Relaxed structures: Pm-3m NiAl(110) on Pca21 ZrO2(100)

9 cells of NiAl(110) on 4 of ZrO2(100), with [1-1-2] along [011]; the film is strained by +2.5% and −3.3% in the plane and +0.1% along its normal. The learned potential PET-MAD placed the film on the substrate, for up to three pairs of terminations. DFT then relaxed up to 6 Å on each side of the interface, with the rest of the substrate held and the rest of the film rigid, and the same atoms of each slab alone.

The interface (54 Al, 54 Ni, 112 O and 56 Zr atoms), relaxed in r2SCAN+rVV10:
276
Lattice="5.0641 5.0854 0 -10.1283 10.1708 0 0 0 43.2" pbc="T T F"
O 0.026 3.837 6.679
O -5.038 8.922 6.679
O 0.026 8.922 6.679
O -5.038 14.007 6.679
O -2.555 6.23 6.861
O 2.509 6.23 6.861
O -7.619 11.315 6.861
O -2.555 11.315 6.861
Zr 1.216 2.555 7.628
Zr -3.848 7.64 7.628
Zr 1.217 7.64 7.628
Zr -3.848 12.726 7.628
Zr -1.234 5.036 7.784
Zr 3.831 5.036 7.784
Zr -6.298 10.122 7.784
Zr -1.234 10.122 7.784
O -2.325 3.485 8.483
O 2.74 3.485 8.483
O -7.389 8.57 8.483
O -2.325 8.57 8.483
O 0.097 1.267 8.74
O -4.967 6.352 8.74
O 0.097 6.352 8.74
O -4.967 11.438 8.74
O 0.111 3.8 9.277
O -4.953 8.885 9.277
O 0.111 8.885 9.277
O -4.953 13.971 9.277
O -2.299 5.948 9.606
O 2.765 5.948 9.606
O -7.363 11.034 9.606
O -2.299 11.034 9.606
Zr -1.213 2.543 10.225
Zr -6.277 7.628 10.225
Zr -1.213 7.628 10.225
Zr -6.277 12.714 10.225
Zr -3.875 5.065 10.513
Zr 1.19 5.065 10.513
Zr -8.939 10.15 10.513
Zr -3.875 10.15 10.513
O -2.859 3.311 11.108
O 2.205 3.311 11.108
O -7.923 8.397 11.108
O -2.859 8.397 11.108
O -0.178 1.264 11.527
O -5.242 6.349 11.527
O -0.178 6.349 11.527
O -5.242 11.434 11.527
O -0.184 3.803 11.848
O -5.248 8.888 11.848
O -0.184 8.888 11.848
O -5.248 13.974 11.848
O -2.889 5.795 12.319
O 2.175 5.795 12.319
O -7.954 10.88 12.319
O -2.889 10.88 12.319
Zr 1.179 2.551 12.855
Zr -3.885 7.636 12.855
Zr 1.179 7.636 12.855
Zr -3.885 12.722 12.855
Zr -1.179 5.094 13.179
Zr 3.885 5.094 13.179
Zr -6.244 10.179 13.179
Zr -1.179 10.179 13.179
O -2.175 3.252 13.715
O 2.889 3.252 13.715
O -7.239 8.337 13.715
O -2.175 8.337 13.715
O 0.195 1.272 14.243
O -4.869 6.357 14.243
O 0.195 6.357 14.243
O -4.869 11.442 14.243
O 0.195 3.814 14.427
O -4.869 8.9 14.427
O 0.195 8.9 14.427
O -4.869 13.985 14.427
O -2.175 5.795 14.955
O 2.889 5.795 14.955
O -7.239 10.88 14.955
O -2.175 10.88 14.955
Zr -1.179 2.551 15.491
Zr -6.244 7.636 15.491
Zr -1.179 7.636 15.491
Zr -6.244 12.722 15.491
Zr -3.885 5.094 15.815
Zr 1.179 5.094 15.815
Zr -8.949 10.179 15.815
Zr -3.885 10.179 15.815
O -2.889 3.252 16.351
O 2.175 3.252 16.351
O -7.954 8.337 16.351
O -2.889 8.337 16.351
O -0.195 1.272 16.879
O -5.259 6.357 16.879
O -0.195 6.357 16.879
O -5.259 11.442 16.879
O -0.195 3.814 17.063
O -5.259 8.9 17.063
O -0.195 8.9 17.063
O -5.259 13.985 17.063
O -2.889 5.795 17.591
O 2.175 5.795 17.591
O -7.954 10.88 17.591
O -2.889 10.88 17.591
Zr 1.179 2.551 18.127
Zr -3.885 7.636 18.127
Zr 1.179 7.636 18.127
Zr -3.885 12.722 18.127
Zr -1.179 5.094 18.451
Zr 3.885 5.094 18.451
Zr -6.244 10.179 18.451
Zr -1.179 10.179 18.451
O -2.175 3.252 18.987
O 2.889 3.252 18.987
O -7.239 8.337 18.987
O -2.175 8.337 18.987
O -4.862 6.335 19.449
O 0.185 1.272 19.497
O 0.198 6.351 19.49
O -4.88 11.428 19.453
O -4.849 8.897 19.722
O 0.197 3.823 19.761
O 0.175 8.892 19.759
O -4.878 13.97 19.785
O -2.171 5.838 20.229
O 2.885 5.829 20.237
O -7.289 10.928 20.186
O -2.193 10.947 20.229
Zr -6.221 7.633 20.746
Zr -1.153 2.541 20.778
Zr -1.166 7.614 20.779
Zr -6.278 12.691 20.782
Zr -3.858 5.062 21.072
Zr 1.204 5.104 21.118
Zr -8.961 10.193 21.123
Zr -3.858 10.19 21.073
O -2.821 3.293 21.615
O 2.247 3.368 21.69
O -2.747 8.453 21.695
O -7.711 8.586 21.775
O -5.17 6.338 21.974
O -5.169 11.458 21.981
O -0.196 1.297 22.134
O -0.077 6.442 22.12
O -5.146 8.872 22.353
O -0.099 3.931 22.537
O -0.055 8.999 22.6
O -5.168 13.961 22.57
O -7.903 11.065 22.76
O -2.771 5.87 22.858
O 2.244 5.893 22.96
O -2.921 10.944 22.992
Zr -3.872 7.505 23.32
Zr 1.387 7.686 23.44
Zr 1.202 2.564 23.493
Zr -6.644 9.708 23.459
Zr -4.225 12.408 23.683
Zr 3.868 5.038 23.779
Zr -1.057 5.347 23.806
Zr -1.309 10.13 23.829
O -2.135 3.607 24.279
O 2.76 3.379 24.379
O -5.495 6.878 24.41
O -2.499 8.43 24.436
O -7.765 8.473 24.469
O -5.662 11.167 24.47
O 0.387 1.023 24.697
O -0.119 7.088 24.692
Al -2.167 3.668 26.132
Al -5.489 7.104 26.229
Al -2.68 7.772 26.214
Al -8.99 10.48 26.25
Al 0.111 8.154 26.29
Al -5.971 11.115 26.263
Al 0.616 4.297 26.386
Ni -7.253 8.854 26.374
Ni -0.489 2.015 26.531
Ni 2.392 2.611 26.456
Ni -3.794 5.4 26.532
Ni -1.213 5.888 26.542
Al -3.227 11.534 26.523
Al 3.487 4.784 26.618
Ni 1.93 6.5 26.555
Ni -1.427 9.971 26.58
Ni -4.88 13.338 26.565
Ni -4.44 9.316 26.652
Ni -7.494 10.773 28.242
Ni -1.306 7.915 28.333
Al 0.969 2.294 28.416
Ni -0.779 3.938 28.413
Al 0.369 6.221 28.396
Ni -4.103 7.373 28.394
Ni 1.556 8.45 28.363
Al -5.84 9.068 28.442
Ni -1.762 11.907 28.42
Ni 2.032 4.518 28.483
Ni 4.986 5.117 28.469
Al -2.443 5.649 28.484
Al 3.242 6.78 28.488
Al -2.949 9.635 28.464
Al -0.106 10.177 28.485
Ni -4.697 11.314 28.462
Al -6.362 13.008 28.453
Al -3.486 13.567 28.452
Ni 1.788 6.495 30.444
Al -2.69 7.653 30.439
Al 0.127 8.195 30.426
Ni -4.394 9.345 30.442
Al -8.835 10.476 30.444
Al -6.092 11.037 30.443
Ni -4.922 13.295 30.444
Ni -0.423 1.973 30.463
Ni 2.364 2.583 30.457
Al -2.136 3.668 30.456
Al 0.652 4.245 30.46
Al 3.505 4.813 30.465
Ni -3.806 5.379 30.488
Ni -1.014 5.96 30.458
Al -5.486 7.075 30.458
Ni -7.181 8.742 30.47
Ni -1.55 9.886 30.472
Al -3.24 11.592 30.453
Al 0.969 2.273 32.482
Ni -0.718 3.969 32.49
Ni 2.095 4.534 32.49
Ni 4.909 5.099 32.49
Al -2.407 5.664 32.482
Al 0.406 6.229 32.482
Al 3.22 6.794 32.482
Ni -4.095 7.359 32.49
Ni -1.281 7.924 32.49
Ni 1.532 8.489 32.49
Al -5.783 9.054 32.482
Al -2.97 9.619 32.482
Al -0.157 10.184 32.482
Ni -7.471 10.749 32.49
Ni -4.657 11.315 32.49
Ni -1.844 11.88 32.49
Al -6.346 13.009 32.482
Al -3.533 13.574 32.482
Ni -0.438 1.992 34.459
Ni 2.375 2.557 34.459
Al -2.127 3.687 34.511
Al 0.687 4.252 34.511
Al 3.5 4.817 34.511
Ni -3.814 5.382 34.459
Ni -1.001 5.947 34.459
Ni 1.812 6.512 34.459
Al -5.503 7.077 34.511
Al -2.689 7.642 34.511
Al 0.124 8.207 34.511
Ni -7.19 8.772 34.459
Ni -4.377 9.337 34.459
Ni -1.564 9.902 34.459
Al -8.879 10.467 34.511
Al -6.065 11.032 34.511
Al -3.252 11.597 34.511
Ni -4.94 13.292 34.459
Ni -0.719 3.972 36.431
Ni 2.094 4.537 36.431
Ni 4.907 5.102 36.431
Ni -4.095 7.362 36.431
Ni -1.282 7.927 36.431
Ni 1.531 8.492 36.431
Ni -7.471 10.752 36.431
Ni -4.658 11.317 36.431
Ni -1.845 11.882 36.431
Al 0.968 2.277 36.582
Al -2.408 5.667 36.582
Al 0.406 6.232 36.582
Al 3.219 6.797 36.582
Al -5.784 9.057 36.582
Al -2.971 9.622 36.582
Al -0.157 10.188 36.582
Al -6.347 13.013 36.582
Al -3.533 13.578 36.582

The strained slab of Pm-3m NiAl(110) alone (54 Al and 54 Ni atoms), relaxed in r2SCAN+rVV10:
108
Lattice="5.0641 5.0854 0 -10.1283 10.1708 0 0 0 24" pbc="T T F"
Al -2.061 3.752 6.837
Al 0.752 4.317 6.837
Al 3.566 4.882 6.837
Al -5.437 7.143 6.837
Al -2.624 7.708 6.837
Al 0.19 8.273 6.837
Al -8.813 10.533 6.837
Al -6 11.098 6.837
Al -3.186 11.663 6.837
Ni -0.373 2.057 7.05
Ni 2.44 2.622 7.05
Ni -3.749 5.448 7.05
Ni -0.936 6.013 7.05
Ni 1.878 6.577 7.05
Ni -7.125 8.838 7.05
Ni -4.312 9.403 7.05
Ni -1.499 9.968 7.05
Ni -4.874 13.358 7.05
Al 1.034 2.339 8.948
Al -2.342 5.73 8.948
Al 0.471 6.295 8.948
Al 3.285 6.86 8.948
Al -5.718 9.12 8.948
Al -2.905 9.685 8.948
Al -0.092 10.25 8.948
Al -6.281 13.075 8.948
Al -3.468 13.64 8.948
Ni -0.654 4.035 8.968
Ni 2.159 4.6 8.968
Ni 4.973 5.165 8.968
Ni -4.03 7.425 8.968
Ni -1.217 7.99 8.968
Ni 1.597 8.555 8.968
Ni -7.406 10.815 8.968
Ni -4.593 11.38 8.968
Ni -1.78 11.945 8.968
Ni -0.373 2.056 10.965
Ni 2.441 2.621 10.965
Al -2.061 3.752 10.979
Al 0.753 4.317 10.979
Al 3.566 4.882 10.979
Ni -3.749 5.447 10.965
Ni -0.935 6.012 10.965
Ni 1.878 6.577 10.965
Al -5.437 7.142 10.979
Al -2.624 7.707 10.979
Al 0.19 8.272 10.979
Ni -7.125 8.837 10.965
Ni -4.312 9.402 10.965
Ni -1.498 9.967 10.965
Al -8.813 10.532 10.979
Al -6 11.097 10.979
Al -3.186 11.662 10.979
Ni -4.874 13.357 10.965
Al 1.034 2.339 13.002
Ni -0.654 4.034 13.011
Ni 2.16 4.599 13.011
Ni 4.973 5.164 13.011
Al -2.343 5.729 13.002
Al 0.471 6.294 13.002
Al 3.284 6.859 13.002
Ni -4.03 7.424 13.011
Ni -1.216 7.989 13.011
Ni 1.597 8.555 13.011
Al -5.719 9.119 13.002
Al -2.905 9.684 13.002
Al -0.092 10.249 13.002
Ni -7.406 10.815 13.011
Ni -4.592 11.38 13.011
Ni -1.779 11.945 13.011
Al -6.281 13.075 13.002
Al -3.468 13.639 13.002
Ni -0.373 2.057 14.98
Ni 2.44 2.622 14.98
Al -2.062 3.752 15.032
Al 0.752 4.317 15.032
Al 3.565 4.882 15.032
Ni -3.75 5.447 14.98
Ni -0.936 6.012 14.98
Ni 1.877 6.577 14.98
Al -5.438 7.142 15.032
Al -2.625 7.707 15.032
Al 0.189 8.272 15.032
Ni -7.126 8.837 14.98
Ni -4.312 9.402 14.98
Ni -1.499 9.967 14.98
Al -8.814 10.532 15.032
Al -6.001 11.098 15.032
Al -3.187 11.662 15.032
Ni -4.875 13.358 14.98
Ni -0.655 4.037 16.951
Ni 2.159 4.602 16.951
Ni 4.972 5.167 16.951
Ni -4.031 7.427 16.951
Ni -1.217 7.992 16.951
Ni 1.596 8.557 16.951
Ni -7.407 10.818 16.951
Ni -4.593 11.383 16.951
Ni -1.78 11.948 16.951
Al 1.033 2.342 17.103
Al -2.343 5.732 17.103
Al 0.47 6.297 17.103
Al 3.284 6.862 17.103
Al -5.719 9.123 17.103
Al -2.906 9.688 17.103
Al -0.093 10.253 17.103
Al -6.282 13.078 17.103
Al -3.469 13.643 17.103
